Relaxed point defects in SbBiNb2O8 (P21)

Each is one defect in a periodic cell, named by the atoms that it adds and removes. Nearby atoms may have rearranged, and its site needn't be the most stable one. Unless it was free, the lattice is the bulk crystal's, which may come from another functional.

Bi in place of one Nb atom (Bi9Nb15O64Sb8, charge -2), loosely relaxed in r2SCAN:
96
Lattice="-0.1047 0 11.2673 -9.913 0 -5.5935 0 -11.8076 0" pbc="T T T"
O -8.356 -9.416 -4.71
O -8.32 -4.69 -4.605
O -9.082 -6.968 -3.698
O -8.504 -2.165 -3.249
Bi -7.32 -11.692 -2.932
Bi -7.589 -5.79 -2.615
O -6.385 -8.045 -2.417
Nb -4.94 -3.006 -2.222
Nb -9.903 -2.843 -2.188
O -8.916 -9.656 -2.063
O -3.805 -9.427 -2.051
O -5.784 -1.142 -1.932
O -4.192 -4.733 -1.773
O -9.249 -4.637 -1.74
O -6.521 -10.749 -1.078
O -8.356 -6.8 -0.836
O -6.509 -3.541 -0.816
O -3.269 -6.974 -0.745
Nb -2.428 -8.838 -0.57
Bi -7.49 -8.878 -0.414
O -9.013 -2.264 -0.376
O -4.06 -2.327 -0.397
Sb -5.22 -0.145 -0.196
Sb -9.725 -5.905 0.206
Sb -4.699 -6.035 0.324
O -0.9 -8.203 0.365
O -5.665 -7.951 0.555
Nb -2.528 -2.959 0.567
Nb -7.522 -2.934 0.6
O -3.44 -9.437 0.849
O -6.682 -1.073 0.814
O -1.724 -1.065 0.772
O -8.364 -4.7 1.08
O -3.224 -4.741 1.069
O -8.552 -9.952 1.257
O -0.841 -10.586 1.689
O -5.786 -10.533 1.746
O -9.033 -7.08 1.881
O -4.015 -6.93 2.066
O -6.182 -3.554 2.083
O -1.168 -3.45 2.057
Nb -5.01 -8.8 2.232
Nb -0.037 -8.83 2.221
O -8.597 -2.172 2.38
O -3.606 -2.196 2.356
Bi -7.48 -11.594 2.597
Bi -2.421 -11.683 2.658
Bi -7.591 -5.844 2.978
Bi -2.528 -5.72 3.043
O -6.424 -8.114 3.3
O -1.395 -8.04 3.267
Nb -9.964 -2.922 3.43
Nb -4.996 -2.893 3.414
O -3.766 -9.399 3.575
O -5.833 -1.063 3.692
O -0.896 -1.03 3.721
O -8.951 -9.389 3.777
O -9.236 -4.72 3.866
O -4.222 -4.664 3.906
O -6.673 -10.602 4.617
O -1.726 -10.618 4.614
O -6.55 -3.536 4.806
O -1.573 -3.484 4.795
O -8.277 -6.947 4.876
O -3.263 -6.925 4.906
Nb -7.468 -8.842 5.115
Nb -2.478 -8.803 5.066
O -9.08 -2.265 5.231
O -4.134 -2.268 5.247
Sb -5.307 -0.066 5.423
Sb -0.411 -11.797 5.554
Sb -9.737 -5.954 5.808
Sb -4.743 -5.943 5.826
O -0.869 -8.253 5.994
O -5.956 -8.141 6.055
Nb -7.575 -2.925 6.204
Nb -2.618 -2.936 6.206
O -6.711 -1.083 6.406
O -1.861 -1.057 6.443
O -3.541 -9.344 6.455
O -3.387 -4.719 6.677
O -5.799 -10.604 7.383
O -1.056 -10.599 7.398
O -4.195 -6.96 7.583
O -6.236 -3.565 7.684
O -1.232 -3.503 7.671
Nb -0.082 -8.908 7.853
Nb -5.104 -8.822 7.874
O -3.658 -2.239 8.022
Bi -2.578 -11.758 8.354
Bi -2.661 -5.866 8.644
O -1.512 -8.092 8.875
O -0.966 -1.076 9.326
O -1.782 -10.648 10.227
O -1.585 -3.529 10.426
Sb -0.407 -0.034 11.086

Bi in place of one Nb atom (Bi9Nb15O64Sb8, charge -1, atomic moments summing to 0.9 μB), loosely relaxed in r2SCAN:
96
Lattice="-0.1047 0 11.2673 -9.913 0 -5.5935 0 -11.8076 0" pbc="T T T"
O -8.372 -9.427 -4.72
O -8.309 -4.702 -4.596
O -9.081 -6.974 -3.691
O -8.514 -2.176 -3.24
Bi -7.324 -11.706 -2.943
Bi -7.576 -5.785 -2.634
O -6.387 -8.064 -2.387
Nb -4.938 -2.982 -2.222
Nb -9.908 -2.873 -2.184
O -8.885 -9.613 -2.039
O -3.805 -9.423 -2.047
O -5.79 -1.116 -1.925
O -4.196 -4.716 -1.766
O -9.229 -4.67 -1.728
O -6.535 -10.726 -1.058
O -3.279 -6.975 -0.756
O -8.316 -6.84 -0.8
O -6.504 -3.53 -0.815
O -1.49 -3.529 -0.835
Nb -2.438 -8.84 -0.563
Bi -7.459 -8.866 -0.476
O -9.022 -2.271 -0.377
O -4.062 -2.303 -0.396
Sb -5.21 -0.139 -0.181
Sb -9.719 -5.913 0.218
Sb -4.713 -6.015 0.283
O -0.907 -8.196 0.377
O -5.749 -7.986 0.534
Nb -2.534 -2.956 0.569
Nb -7.523 -2.933 0.599
O -6.677 -1.073 0.812
O -1.721 -1.067 0.784
O -3.453 -9.419 0.852
O -8.36 -4.701 1.081
O -3.269 -4.734 1.059
O -8.466 -9.826 1.161
O -0.834 -10.586 1.712
O -5.751 -10.557 1.764
O -9.054 -7.05 1.904
O -4.063 -6.945 2.024
O -6.182 -3.551 2.081
O -1.183 -3.477 2.066
Nb -0.051 -8.827 2.214
Nb -5.019 -8.811 2.253
O -8.598 -2.17 2.385
O -3.611 -2.186 2.363
Bi -7.455 -11.603 2.596
Bi -2.424 -11.703 2.664
Bi -7.589 -5.836 2.989
Bi -2.56 -5.739 3.021
O -6.424 -8.11 3.31
O -1.405 -8.055 3.267
Nb -9.964 -2.924 3.431
Nb -4.999 -2.9 3.413
O -3.784 -9.401 3.588
O -8.923 -9.413 3.726
O -5.866 -1.062 3.69
O -0.892 -1.045 3.715
O -9.234 -4.717 3.881
O -4.231 -4.67 3.9
O -6.683 -10.609 4.61
O -1.716 -10.623 4.62
O -6.547 -3.531 4.812
O -1.571 -3.5 4.802
O -8.293 -6.961 4.875
O -3.276 -6.938 4.897
Nb -7.474 -8.846 5.115
Nb -2.473 -8.814 5.073
O -9.086 -2.27 5.24
O -4.127 -2.257 5.238
Sb -5.314 -0.071 5.419
Sb -0.376 -0.009 5.52
Sb -9.742 -5.954 5.812
Sb -4.749 -5.946 5.821
O -0.881 -8.236 5.998
O -5.963 -8.156 6.064
Nb -7.579 -2.928 6.208
Nb -2.615 -2.932 6.205
O -6.72 -1.08 6.416
O -1.823 -1.059 6.435
O -3.524 -9.361 6.475
O -3.4 -4.713 6.676
O -5.804 -10.601 7.389
O -0.954 -10.609 7.405
O -4.206 -6.961 7.582
O -6.24 -3.557 7.696
O -1.242 -3.509 7.68
Nb -0.091 -8.873 7.859
Nb -5.092 -8.833 7.87
O -3.66 -2.213 8.017
Bi -2.537 -11.75 8.328
Bi -2.673 -5.843 8.635
O -1.504 -8.082 8.873
O -0.966 -1.078 9.336
O -1.775 -10.639 10.234
Sb -0.405 -0.041 11.09

Bi in place of one Sb atom (Bi9Nb16O64Sb7, charge +2), loosely relaxed in r2SCAN:
96
Lattice="-0.1047 0 11.2673 -9.913 0 -5.5935 0 -11.8076 0" pbc="T T T"
O -8.324 -4.731 -4.558
O -9.031 -7.013 -3.724
O -8.564 -2.375 -3.146
Bi -7.3 -11.763 -2.917
Bi -7.56 -5.85 -2.666
O -6.331 -8.07 -2.364
Nb -4.939 -2.952 -2.221
O -3.775 -9.467 -2.078
O -8.711 -9.448 -2.102
O -5.802 -1.137 -1.922
O -4.166 -4.71 -1.704
O -9.429 -4.987 -1.542
O -6.577 -10.667 -1.019
O -8.101 -7.024 -0.79
O -3.275 -6.994 -0.814
O -6.478 -3.576 -0.769
O -1.45 -3.508 -0.744
Nb -7.379 -8.96 -0.618
Nb -2.455 -8.846 -0.562
O -9.021 -2.351 -0.362
O -4.021 -2.265 -0.402
Bi -5.044 -0.106 -0.066
Sb -0.281 -0.032 -0.148
Sb -4.69 -5.928 0.122
Sb -9.466 -6.111 0.17
O -5.921 -8.268 0.445
O -0.957 -8.192 0.405
Nb -7.49 -2.918 0.617
Nb -2.527 -2.931 0.612
O -8.596 -9.371 0.723
O -3.487 -9.528 0.811
O -1.737 -1.039 0.822
O -6.676 -1.127 0.881
O -3.38 -4.703 1.028
O -8.476 -4.709 1.087
O -0.782 -10.615 1.758
O -5.722 -10.643 1.883
O -9.027 -6.964 1.944
O -4.125 -6.998 1.89
O -6.254 -3.619 2.133
Nb -5.07 -8.799 2.18
Nb -0.029 -8.835 2.177
O -1.295 -3.531 2.184
Nb -9.98 -8.786 2.257
O -3.708 -2.13 2.347
O -8.606 -2.196 2.414
Bi -7.414 -11.75 2.708
Bi -2.386 -11.696 2.713
Bi -2.627 -5.772 2.931
Bi -7.564 -5.725 3.068
O -1.375 -8.049 3.246
O -6.398 -8.113 3.288
Nb -5.017 -2.921 3.435
Nb -9.988 -2.91 3.465
Nb -0.073 -2.928 3.528
O -8.848 -9.422 3.553
O -3.781 -9.379 3.598
O -5.96 -1.121 3.788
O -0.899 -1.1 3.761
O -9.241 -4.702 3.941
O -4.258 -4.678 3.883
O -6.716 -10.643 4.643
O -1.565 -10.504 4.609
O -3.387 -6.924 4.796
Nb -2.543 -8.743 4.928
O -8.307 -6.973 4.853
O -6.555 -3.605 4.859
O -1.552 -3.606 4.931
Nb -7.461 -8.836 5.091
O -4.1 -2.275 5.213
O -9.065 -2.26 5.272
Sb -0.328 -11.778 5.538
Sb -5.347 -0.055 5.502
Sb -9.754 -5.954 5.8
Sb -4.784 -5.896 5.79
O -0.963 -7.478 5.942
O -5.977 -8.206 6.061
Nb -7.593 -2.963 6.241
Nb -2.629 -2.912 6.257
O -8.561 -9.442 6.43
O -3.418 -9.278 6.448
O -1.774 -1.027 6.434
O -6.736 -1.11 6.49
O -3.456 -4.687 6.686
O -0.897 -10.493 7.293
O -5.806 -10.608 7.404
O -4.236 -6.949 7.551
O -6.214 -3.593 7.72
O -1.298 -3.527 7.762
Nb -5.051 -8.819 7.85
O -3.663 -2.164 8.019
Bi -2.473 -11.697 8.293
Bi -2.671 -5.839 8.579
O -1.479 -8.067 8.854
O -0.947 -1.056 9.347
O -1.722 -10.608 10.225

Sb in place of one O atom (Bi8Nb16O63Sb9, charge +1), loosely relaxed in r2SCAN:
96
Lattice="-0.1047 0 11.2673 -9.913 0 -5.5935 0 -11.8076 0" pbc="T T T"
O -8.218 -4.756 -4.599
O -9.01 -6.998 -3.666
O -8.606 -2.118 -3.286
Bi -7.555 -5.719 -2.651
Bi -8.238 -11.636 -2.343
Nb -4.943 -2.888 -2.208
O -8.667 -9.413 -2.055
O -6.226 -7.961 -2.136
O -3.715 -9.548 -1.997
O -5.671 -0.846 -2.006
O -4.223 -4.658 -1.798
O -9.207 -4.685 -1.75
O -6.681 -10.583 -0.863
O -6.508 -3.385 -0.888
O -8.318 -6.97 -0.759
O -3.321 -6.994 -0.83
Nb -2.435 -8.865 -0.536
Nb -7.442 -8.758 -0.445
O -9.061 -2.291 -0.394
O -4.035 -2.258 -0.415
Sb -5.283 -11.781 -0.054
Sb -9.71 -5.957 0.244
Sb -4.707 -5.982 0.21
O -1.002 -8.187 0.52
Nb -2.539 -2.949 0.541
O -5.985 -8.108 0.578
Nb -7.569 -2.929 0.561
O -3.53 -9.431 0.841
O -1.645 -1.105 0.8
O -6.752 -1.046 0.753
O -8.535 -9.448 0.864
O -8.305 -4.732 1.02
O -3.326 -4.741 1.014
O -5.796 -10.591 1.822
O -0.545 -10.728 1.923
O -4.104 -6.988 1.937
O -6.088 -3.64 1.929
O -9.11 -6.982 1.977
O -1.201 -3.578 2.04
Nb -0.022 -8.77 2.194
Nb -4.994 -8.838 2.303
O -8.556 -2.256 2.391
O -3.55 -2.226 2.355
Bi -7.473 -11.702 2.67
Bi -2.356 -11.74 2.682
Bi -2.518 -5.853 2.928
Bi -7.551 -5.851 3.018
O -1.375 -8.104 3.3
Nb -4.992 -3.016 3.292
O -6.32 -8.063 3.414
Nb -0.034 -2.928 3.37
O -5.887 -1.2 3.432
Nb -9.946 -2.952 3.461
O -8.776 -9.457 3.571
O -3.781 -9.419 3.607
O -0.95 -1.109 3.795
O -9.241 -4.768 3.892
O -4.164 -4.746 3.889
O -6.627 -10.686 4.565
O -1.648 -10.598 4.655
O -6.524 -3.698 4.699
O -3.25 -6.955 4.832
O -1.572 -3.523 4.812
O -8.221 -7.004 4.881
Nb -7.407 -8.922 5.11
Nb -2.484 -8.834 5.146
Sb -5.058 -0.254 5.083
O -4.129 -2.244 5.163
O -9.139 -2.382 5.255
Sb -0.415 -0.02 5.63
Sb -4.685 -5.856 5.679
Sb -9.653 -5.939 5.791
O -6.663 -1.239 5.887
O -0.978 -8.141 6.098
Nb -7.473 -2.912 6.122
Nb -2.598 -2.906 6.195
O -6.01 -8.488 6.34
O -8.612 -9.437 6.39
O -3.515 -9.386 6.547
O -1.903 -1.013 6.472
O -3.436 -4.648 6.658
O -0.909 -10.587 7.446
O -4.086 -6.868 7.511
Sb -5.824 -11.219 7.73
O -1.271 -3.501 7.688
O -6.254 -3.446 7.683
Nb -0.105 -8.811 7.905
O -3.67 -2.173 8.006
Nb -4.918 -8.54 8.076
Bi -2.482 -11.738 8.439
Bi -2.624 -5.669 8.657
O -1.454 -8.065 8.988
O -0.875 -1.083 9.351
O -1.658 -10.63 10.362
O -1.647 -3.599 10.387
Sb -0.281 -0.119 11.132

Sb in place of one O atom (Bi8Nb16O63Sb9, charge +3), loosely relaxed in r2SCAN:
96
Lattice="-0.1047 0 11.2673 -9.913 0 -5.5935 0 -11.8076 0" pbc="T T T"
O -8.24 -4.707 -4.624
O -9.062 -6.98 -3.764
Sb -7.126 -10.369 -3.539
O -8.566 -2.317 -3.184
Bi -7.603 -5.793 -2.679
O -8.483 -9.402 -2.298
O -6.214 -7.93 -2.233
Nb -4.968 -2.897 -2.192
O -3.779 -9.528 -2.132
O -5.835 -1.081 -1.851
Bi -8.013 -0.654 -1.872
O -9.295 -4.807 -1.719
O -4.151 -4.659 -1.73
O -6.551 -10.537 -1.017
O -8.374 -7.036 -0.82
O -3.269 -6.964 -0.85
Nb -2.458 -8.841 -0.66
O -6.365 -3.517 -0.731
Nb -7.445 -8.792 -0.499
O -3.929 -2.202 -0.455
O -8.929 -2.445 -0.414
Sb -5.227 -11.787 -0.116
Sb -4.697 -5.906 0.101
Sb -9.72 -5.962 0.193
O -0.986 -8.24 0.436
O -6.054 -8.117 0.537
Nb -2.506 -2.941 0.512
O -8.604 -9.542 0.742
O -3.582 -9.39 0.724
Nb -7.475 -2.989 0.66
O -1.58 -1.136 0.841
O -6.716 -1.037 0.762
O -8.285 -4.783 1.019
O -3.373 -4.694 1.01
O -5.775 -10.579 1.757
O -0.687 -10.628 1.793
O -9.079 -7.023 1.925
O -4.122 -6.976 1.874
O -1.217 -3.676 2.038
Nb -0.105 -8.756 2.124
O -6.138 -3.608 2.127
Nb -4.917 -8.84 2.178
O -8.545 -2.199 2.389
O -3.535 -2.217 2.352
Bi -2.291 -11.79 2.699
Bi -7.385 -11.686 2.69
Bi -7.544 -5.801 2.928
Bi -2.577 -5.846 2.881
O -6.318 -8.054 3.294
O -1.355 -8.125 3.319
Nb -0.165 -3.062 3.437
Nb -4.91 -2.943 3.392
O -8.761 -9.461 3.525
O -3.774 -9.435 3.537
Nb -9.919 -2.887 3.474
O -5.786 -1.066 3.629
O -0.793 -1.102 3.755
O -9.18 -4.702 3.867
O -4.131 -4.684 3.911
O -6.589 -10.612 4.643
O -1.658 -10.586 4.667
O -8.274 -6.976 4.804
O -3.31 -6.958 4.811
O -6.444 -3.527 4.844
O -1.568 -3.486 4.848
Nb -7.321 -8.752 4.864
Nb -2.549 -8.82 5.111
O -9.048 -2.287 5.244
O -4.089 -2.188 5.204
Sb -5.204 -0.221 5.363
Sb -9.672 -5.865 5.723
Sb -4.701 -5.809 5.694
Sb -0.433 -11.696 5.751
O -6.006 -8.191 6.133
O -1.06 -8.165 6.102
Nb -7.487 -2.877 6.218
Nb -2.596 -2.87 6.28
O -8.433 -9.465 6.384
O -3.655 -9.438 6.449
O -6.667 -1.085 6.352
O -1.885 -0.996 6.494
O -3.414 -4.628 6.678
O -0.948 -10.583 7.454
O -4.095 -6.85 7.525
O -6.235 -3.544 7.74
O -1.257 -3.474 7.716
Nb -0.096 -8.79 7.854
Nb -4.943 -8.528 7.904
O -3.685 -2.149 8.007
Bi -2.561 -11.757 8.447
Bi -2.574 -5.642 8.646
O -1.452 -8.08 8.943
O -0.931 -1.084 9.371
O -1.744 -10.636 10.321
O -1.569 -3.633 10.413
Sb -0.315 -0.045 11.128

Sb in place of one O atom (Bi8Nb16O63Sb9, charge +5), loosely relaxed in r2SCAN:
96
Lattice="-0.1047 0 11.2673 -9.913 0 -5.5935 0 -11.8076 0" pbc="T T T"
O -8.278 -4.685 -4.573
O -9.1 -6.932 -3.688
Nb -9.879 -8.903 -3.631
O -8.467 -2.189 -3.266
Bi -7.305 -0.037 -2.965
Bi -7.627 -5.622 -2.722
Nb -4.93 -3.088 -2.218
Nb -9.89 -2.817 -2.212
O -6.276 -8.306 -2.064
O -5.707 -1.181 -1.977
O -8.723 -9.191 -1.877
O -4.125 -4.757 -1.736
O -9.221 -4.637 -1.668
O -6.529 -10.906 -0.987
O -3.357 -7.052 -0.791
O -6.411 -3.581 -0.836
Sb -9.62 -7.731 -0.747
Nb -2.563 -8.913 -0.56
O -8.853 -2.167 -0.451
Nb -7.021 -9.2 -0.373
O -4.033 -2.292 -0.422
Sb -5.013 -0.374 -0.236
Sb -4.712 -5.901 0.174
O -6.033 -7.85 0.538
O -8.667 -9.112 0.625
O -1.09 -8.201 0.563
Nb -2.455 -2.969 0.554
Nb -7.437 -2.885 0.56
O -3.672 -9.46 0.794
O -1.67 -1.096 0.789
O -6.477 -1.129 0.888
O -3.248 -4.746 1.006
O -8.417 -4.571 1.044
O -6.221 -10.175 1.494
O -0.741 -10.648 1.87
O -4.128 -6.96 1.929
O -6.137 -3.636 2.049
O -9.297 -6.949 2.059
O -1.179 -3.51 2.083
Nb -5.085 -8.708 2.22
O -3.594 -2.175 2.303
O -8.507 -2.142 2.385
Bi -2.437 -11.796 2.666
Bi -7.37 -11.733 2.681
Bi -7.682 -5.848 2.902
Bi -2.588 -5.782 2.932
Nb -4.98 -2.925 3.336
O -6.365 -8.005 3.431
Nb -9.875 -2.882 3.448
O -3.905 -9.528 3.493
O -1.191 -8.115 3.491
O -8.766 -9.471 3.576
O -5.792 -1.025 3.696
O -0.912 -1.089 3.752
O -4.155 -4.651 3.883
O -9.141 -4.639 3.983
O -1.788 -10.662 4.648
O -6.627 -10.574 4.613
O -3.391 -7.036 4.78
O -6.438 -3.492 4.812
O -8.343 -6.99 4.869
Nb -2.727 -8.937 5.003
O -1.316 -3.494 5.008
Nb -7.419 -8.778 5.058
O -3.99 -2.248 5.146
O -9.006 -2.249 5.225
Sb -5.277 -11.783 5.485
Sb -0.366 -11.772 5.532
Sb -9.739 -5.894 5.788
Sb -4.695 -5.889 5.782
Sb -0.339 -4.966 6.013
O -1.167 -8.251 6.09
O -6.073 -8.162 6.214
Nb -7.497 -2.91 6.175
Nb -2.706 -2.812 6.31
O -3.656 -9.508 6.448
O -6.655 -1.102 6.447
O -8.529 -9.473 6.492
O -1.714 -1.073 6.503
O -3.266 -4.741 6.61
O -5.835 -10.614 7.409
O -0.814 -10.572 7.407
O -4.202 -7.021 7.572
O -0.991 -3.717 7.572
O -6.219 -3.685 7.699
Nb -5.104 -8.853 7.908
Nb -0.091 -8.754 7.97
O -3.566 -2.314 8.02
Bi -2.408 -11.643 8.364
Bi -2.629 -5.981 8.643
O -1.519 -8.121 9.016
O -3.819 -9.559 9.164
O -0.847 -1.064 9.347
O -1.707 -10.636 10.328
O -1.56 -3.479 10.371
Sb -0.326 -0.095 11.112

Sb in place of one O atom (Bi8Nb16O63Sb9, charge -1), loosely relaxed in r2SCAN:
96
Lattice="-0.1047 0 11.2673 -9.913 0 -5.5935 0 -11.8076 0" pbc="T T T"
O -8.31 -9.426 -4.689
O -9.082 -6.96 -3.725
O -6.296 -3.568 -3.465
Nb -9.928 -8.782 -3.36
O -8.62 -2.031 -3.373
Bi -7.345 -11.764 -3.015
Bi -7.297 -5.825 -3.021
O -6.322 -8.216 -2.345
O -9.019 -4.58 -2.193
Nb -9.859 -2.952 -2.23
Nb -4.975 -2.962 -2.202
O -3.793 -9.536 -2.027
O -8.76 -9.251 -1.896
O -5.846 -1.106 -1.927
O -4.284 -4.761 -1.799
O -6.604 -10.748 -0.994
O -3.239 -7.069 -0.784
O -6.431 -3.379 -0.653
Nb -7.365 -9.015 -0.476
Nb -2.414 -8.941 -0.542
O -3.967 -2.284 -0.508
O -9.035 -2.272 -0.45
Sb -7.734 -6.264 -0.209
Sb -5.239 -0.165 -0.151
Sb -4.611 -6.036 0.203
O -5.734 -8.332 0.379
O -0.899 -8.272 0.401
Nb -2.48 -2.945 0.546
Nb -7.615 -2.918 0.687
O -6.708 -1.095 0.843
O -1.65 -1.074 0.772
O -3.376 -9.549 0.91
O -8.444 -9.372 0.98
O -3.254 -4.766 0.967
O -8.945 -4.266 1.62
O -5.714 -10.661 1.785
O -0.657 -10.598 1.857
O -4.067 -7.023 1.949
O -6.313 -3.627 2.147
O -1.325 -3.486 2.126
Nb -5.017 -8.88 2.227
O -3.74 -2.169 2.234
O -9.363 -6.915 2.253
O -8.589 -1.933 2.375
Bi -2.357 -11.649 2.615
Bi -7.428 -11.704 2.689
Bi -7.585 -5.805 2.938
Bi -2.562 -5.786 2.958
O -6.414 -8.123 3.24
O -1.426 -8.082 3.259
Nb -9.892 -3.046 3.292
Nb -5.005 -2.927 3.377
O -3.825 -9.427 3.62
O -8.885 -9.432 3.696
O -5.923 -1.084 3.724
O -0.951 -1.063 3.722
O -4.223 -4.684 3.796
O -9.246 -4.735 4.024
O -6.665 -10.611 4.642
O -1.646 -10.587 4.614
O -3.288 -6.96 4.848
O -8.276 -6.989 4.914
O -1.463 -3.613 4.881
O -6.463 -3.506 4.882
Nb -7.468 -8.829 5.125
Nb -2.476 -8.846 5.067
O -4.042 -2.26 5.108
O -9.039 -2.222 5.102
Sb -0.347 -0.113 5.423
Sb -5.3 -0.039 5.446
Sb -9.774 -5.956 5.754
Sb -4.783 -6.029 5.782
O -5.911 -8.188 6.042
O -1.002 -8.074 6.099
Nb -2.638 -2.971 6.173
Nb -7.617 -2.917 6.184
Sb -0.326 -5.898 6.308
O -6.713 -1.068 6.433
O -1.776 -1.1 6.415
O -3.486 -9.459 6.47
O -8.471 -4.651 6.523
O -3.505 -4.708 6.644
O -5.767 -10.654 7.369
O -0.877 -10.611 7.4
O -4.196 -7.013 7.543
O -1.469 -3.49 7.804
Nb -5.044 -8.903 7.88
Nb -0.142 -8.887 7.92
O -3.807 -2.187 7.908
Bi -2.488 -11.787 8.292
Bi -2.701 -5.859 8.603
O -1.584 -8.163 8.898
O -0.944 -1.133 9.276
O -1.722 -10.699 10.229
O -1.483 -3.493 10.462
Sb -0.317 -0.179 10.976

Sb in place of one O atom (Bi8Nb16O63Sb9, charge -3), loosely relaxed in r2SCAN:
96
Lattice="-0.1047 0 11.2673 -9.913 0 -5.5935 0 -11.8076 0" pbc="T T T"
O -8.317 -9.429 -4.661
O -9.11 -6.946 -3.647
O -6.311 -3.554 -3.428
O -8.659 -2.014 -3.436
Bi -7.35 -11.796 -2.988
Bi -7.336 -5.823 -2.874
O -6.351 -8.19 -2.318
O -8.989 -4.499 -2.221
Nb -4.956 -2.981 -2.155
Nb -9.865 -2.889 -2.22
O -3.816 -9.522 -2.006
O -8.811 -9.295 -1.906
O -5.87 -1.124 -1.894
O -4.254 -4.765 -1.842
O -6.62 -10.736 -0.996
O -3.222 -7.042 -0.771
Nb -2.431 -8.878 -0.567
O -6.405 -3.466 -0.602
Nb -7.447 -9.016 -0.487
O -3.932 -2.271 -0.512
O -8.939 -2.239 -0.496
Sb -8.016 -6.282 -0.122
Sb -5.209 -0.085 -0.141
Sb -4.631 -5.978 0.129
O -5.84 -8.368 0.376
O -0.875 -8.264 0.38
Nb -2.463 -2.976 0.553
Nb -7.565 -2.844 0.71
O -1.63 -1.071 0.778
O -3.373 -9.492 0.89
O -3.328 -4.703 0.881
O -6.638 -1.057 0.86
O -8.48 -9.474 0.975
O -5.649 -10.667 1.711
O -8.745 -4.097 1.749
O -0.669 -10.615 1.819
O -4.183 -7.021 1.91
O -6.182 -3.552 2.147
Nb -5.022 -8.799 2.191
Nb -0.048 -8.799 2.197
O -1.341 -3.532 2.172
O -3.651 -2.107 2.269
O -8.623 -1.771 2.33
O -9.231 -7.104 2.353
Bi -2.373 -11.708 2.595
Bi -7.362 -11.643 2.696
Bi -7.631 -5.774 2.859
Bi -2.383 -5.851 3.059
O -1.502 -8.16 3.218
O -6.445 -8.213 3.265
Nb -9.827 -3.012 3.281
Nb -4.905 -2.949 3.398
O -3.882 -9.559 3.596
O -5.873 -1.069 3.735
O -0.941 -1.042 3.737
O -8.933 -9.52 3.76
O -4.076 -4.647 3.824
O -9.287 -4.792 4
O -1.674 -10.621 4.619
O -6.654 -10.619 4.699
O -3.459 -7.087 4.783
O -6.375 -3.5 4.902
Nb -2.624 -8.957 5.026
O -8.278 -7.008 4.973
O -1.401 -3.519 4.952
O -8.944 -2.266 5.046
Nb -7.489 -8.834 5.133
O -3.999 -2.198 5.143
Sb -5.274 -0.068 5.449
Sb -0.35 -0.053 5.497
Sb -0.849 -6.054 5.712
Sb -4.819 -6.048 5.807
Sb -9.767 -5.944 5.773
O -1.1 -8.123 6.023
O -5.928 -8.174 6.076
Nb -7.557 -2.942 6.197
Nb -2.624 -2.943 6.227
O -1.766 -1.087 6.447
O -3.539 -9.545 6.497
O -8.42 -4.673 6.506
O -6.682 -1.078 6.454
O -3.49 -4.716 6.613
O -5.798 -10.633 7.429
O -0.884 -10.626 7.355
O -4.157 -7.024 7.523
O -1.426 -3.472 7.835
Nb -5.08 -8.89 7.902
Nb -0.086 -8.831 7.947
O -3.807 -2.209 7.918
Bi -2.464 -11.747 8.313
Bi -2.529 -5.859 8.454
O -1.626 -8.15 8.849
O -0.931 -1.119 9.301
O -1.706 -10.669 10.23
O -1.414 -3.47 10.493
Sb -0.317 -0.143 10.991

Sb in place of one O atom (Bi8Nb16O63Sb9, charge +2, atomic moments summing to 0.9 μB), loosely relaxed in r2SCAN:
96
Lattice="-0.1047 0 11.2673 -9.913 0 -5.5935 0 -11.8076 0" pbc="T T T"
O -8.239 -4.712 -4.623
O -9.051 -6.978 -3.762
Sb -7.13 -10.362 -3.584
O -8.564 -2.31 -3.185
Bi -7.59 -5.802 -2.668
O -8.489 -9.405 -2.301
O -6.203 -7.91 -2.186
Nb -4.971 -2.901 -2.189
Bi -8.013 -0.621 -1.892
O -5.842 -1.087 -1.847
O -9.29 -4.804 -1.723
O -4.147 -4.659 -1.729
O -6.543 -10.54 -1.008
O -8.378 -7.028 -0.822
O -3.263 -6.954 -0.839
Nb -2.474 -8.848 -0.689
O -6.363 -3.529 -0.728
Nb -7.441 -8.791 -0.516
O -3.928 -2.202 -0.459
O -8.928 -2.447 -0.413
Sb -5.23 -11.79 -0.109
Sb -4.695 -5.898 0.101
Sb -9.724 -5.966 0.2
O -0.974 -8.239 0.43
Nb -2.506 -2.936 0.518
O -6.087 -8.114 0.576
O -8.622 -9.549 0.714
O -3.558 -9.388 0.748
Nb -7.475 -2.988 0.661
O -1.588 -1.127 0.843
O -6.711 -1.046 0.767
O -8.28 -4.783 1.021
O -3.373 -4.684 1.009
O -5.769 -10.595 1.763
O -0.69 -10.64 1.794
O -9.065 -7.019 1.921
O -4.122 -6.961 1.87
O -1.216 -3.663 2.042
Nb -0.106 -8.753 2.102
O -6.136 -3.606 2.127
Nb -4.901 -8.842 2.156
O -8.546 -2.211 2.389
O -3.539 -2.211 2.352
Bi -2.29 -11.784 2.71
Bi -7.392 -11.682 2.692
Bi -7.54 -5.8 2.934
Bi -2.578 -5.85 2.888
O -1.356 -8.124 3.309
O -6.285 -8.043 3.313
Nb -0.158 -3.06 3.443
Nb -4.91 -2.943 3.398
O -8.761 -9.469 3.495
Nb -9.923 -2.889 3.478
O -3.788 -9.441 3.575
O -5.797 -1.076 3.636
O -0.789 -1.101 3.759
O -9.186 -4.705 3.863
O -4.131 -4.683 3.908
O -6.605 -10.633 4.635
O -1.631 -10.586 4.669
Nb -7.325 -8.757 4.82
O -8.281 -6.975 4.802
O -3.302 -6.952 4.811
O -6.445 -3.543 4.842
O -1.569 -3.48 4.848
Nb -2.553 -8.833 5.094
O -9.039 -2.289 5.243
O -4.092 -2.184 5.203
Sb -5.209 -0.215 5.367
Sb -9.674 -5.879 5.731
Sb -4.701 -5.827 5.703
Sb -0.426 -11.707 5.766
O -6.021 -8.208 6.149
O -1.061 -8.131 6.104
Nb -7.487 -2.89 6.217
Nb -2.6 -2.873 6.284
O -8.459 -9.483 6.373
O -6.656 -1.106 6.356
O -3.625 -9.429 6.465
O -1.9 -0.99 6.492
O -3.416 -4.628 6.669
O -0.961 -10.581 7.452
O -4.113 -6.837 7.529
O -6.237 -3.556 7.745
O -1.258 -3.461 7.713
Nb -0.102 -8.784 7.828
Nb -4.99 -8.542 7.872
O -3.694 -2.152 8.003
Bi -2.562 -11.746 8.452
Bi -2.586 -5.681 8.639
O -1.434 -8.057 8.948
O -3.852 -9.508 9.135
O -0.926 -1.079 9.37
O -1.733 -10.637 10.318
O -1.558 -3.616 10.423
Sb -0.315 -0.036 11.137
